Relaxed structures from a DFT study of the gas-phase protolysis Ru(EtCp)2 + N2H4 → Ru(NH2NH)(EtCp) + EtCpH; EtCpH: 1-ethylcyclopentadiene

They can include metastable forms and fragments. Learned potentials proposed many of the starting structures.

A free molecule (7 C, 12 H, 2 N and 1 Ru atoms, singlet), relaxed in ωB97X-D3(BJ):
22
pbc="F F F"
Ru -0.978 0.506 0.043
C 2.37 -0.417 -1.103
H 3.457 -0.261 -1.19
H 1.853 0.492 -1.447
H 2.097 -1.237 -1.786
C 1.978 -0.737 0.338
H 2.323 0.069 1.007
H 2.492 -1.656 0.672
C 0.498 -0.916 0.545
C -0.44 -1.497 -0.372
H -0.217 -1.892 -1.362
C -1.736 -1.464 0.253
H -2.668 -1.813 -0.191
C -1.592 -0.914 1.565
H -2.397 -0.749 2.28
C -0.222 -0.566 1.744
H 0.215 -0.107 2.63
N -0.957 1.905 -1.226
H -0.811 2.424 -2.083
N -1.609 2.6 -0.178
H -1.086 3.369 0.225
H -2.571 2.861 -0.361

The products' complex (14 C, 22 H, 2 N and 1 Ru atoms, singlet), relaxed in ωB97X-D3(BJ):
39
pbc="F F F"
Ru 0.541 0.191 1.021
C -0.328 1.742 -3.798
H 0.594 2.162 -3.363
H -0.429 2.139 -4.821
H -0.186 0.653 -3.865
C -1.553 2.095 -2.944
H -1.656 3.191 -2.876
H -2.461 1.726 -3.455
C -1.509 1.513 -1.558
C -1.378 2.176 -0.391
H -1.309 3.265 -0.295
C -1.312 1.232 0.755
H -1.717 1.527 1.728
C -1.408 -0.09 0.21
H -1.919 -0.901 0.739
C -1.623 0.025 -1.292
H -2.641 -0.317 -1.559
C 0.602 -3.397 0.401
H 1.7 -3.469 0.342
H 0.192 -4.384 0.131
H 0.274 -2.657 -0.345
C 0.146 -2.973 1.796
H -0.955 -2.95 1.834
H 0.461 -3.725 2.542
C 0.659 -1.62 2.212
C -0.085 -0.598 2.9
H -1.138 -0.67 3.177
C 0.788 0.504 3.198
H 0.527 1.41 3.741
C 2.077 0.161 2.691
H 2.967 0.79 2.736
C 2.001 -1.124 2.09
H 2.83 -1.644 1.607
N 1.273 0.016 -0.895
H 2.19 -0.425 -0.843
H -0.906 -0.561 -1.887
N 1.443 1.335 -0.422
H 0.853 1.984 -0.936
H 2.393 1.667 -0.309
